Relaxed crystal structures

YZrO2N (Ibca), relaxed in r2SCAN:
{"group": "Ibca", "cell": {"a": 10.383, "b": 10.438, "c": 10.32}, "sites": [["Y", "8b", 0.25, 0.25, 0.25], ["Zr", "8c", -0.0271, 0, 0.25], ["Y", "8d", 0.25, -0.0278, 0], ["Zr", "8e", 0, 0.25, -0.0168], ["N", "16f", 0.4016, 0.1418, 0.3799], ["O", "16f", 0.3829, 0.3975, 0.1586], ["O", "16f", 0.1407, 0.3688, 0.3988]]}

YZrO2N (P63cm), relaxed in r2SCAN:
{"group": "P6_3cm", "cell": {"a": 6.287, "c": 12.221}, "sites": [["Y", "2a", 0, 0, 0], ["Y", "4b", "1/3", "2/3", 0.0396], ["Zr", "6c", 0.3336, 0, 0.2725], ["O", "6c", 0.3077, 0, 0.1006], ["O", "6c", 0.3595, 0, 0.4423], ["N", "2a", 0, 0, 0.2966], ["N", "4b", "1/3", "2/3", 0.2516]]}

YZr3O3N3 (I213), relaxed in r2SCAN:
{"group": "I2_13", "cell": {"a": 10.259}, "sites": [["Y", "8a", 0.2505, 0.2505, 0.2505], ["Zr", "12b", -0.0356, 0, 0.25], ["Zr", "12b", 0.4795, 0, 0.25], ["N", "24c", 0.3944, 0.1412, 0.383], ["O", "24c", 0.5937, 0.8481, 0.6239]]}

YZrO2N (Pna21), relaxed in r2SCAN:
{"group": "Pna2_1", "cell": {"a": 5.817, "b": 5.577, "c": 8.055}, "sites": [["Y", "4a", 0.0584, 0.9754, 0.25], ["Zr", "4a", 0.0041, 0.5157, -0.0015], ["O", "4a", 0.4442, 0.1326, 0.2417], ["N", "4a", 0.3051, 0.6931, 0.0631], ["O", "4a", 0.7034, 0.2987, 0.9212]]}

YZrO2N (P-3m1), relaxed in r2SCAN:
{"group": "P-3m1", "cell": {"a": 3.592, "c": 11.439}, "sites": [["Zr", "2d", "1/3", "2/3", 0.1132], ["N", "2d", "1/3", "2/3", 0.9249], ["O", "2c", 0, 0, 0.2425], ["Y", "2d", "1/3", "2/3", 0.6312], ["O", "2d", "1/3", "2/3", 0.4249]]}

YZrO2N (C2/m), relaxed in r2SCAN:
{"group": "C2/m", "cell": {"a": 6.465, "b": 3.47, "c": 11.483, "beta": 93.03}, "sites": [["Zr", "4i", 0.3502, 0, 0.1127], ["N", "4i", 0.3337, 0, 0.9247], ["O", "4i", -0.0161, 0, 0.2435], ["Y", "4i", 0.3474, 0, 0.6302], ["O", "4i", 0.334, 0, 0.4253]]}
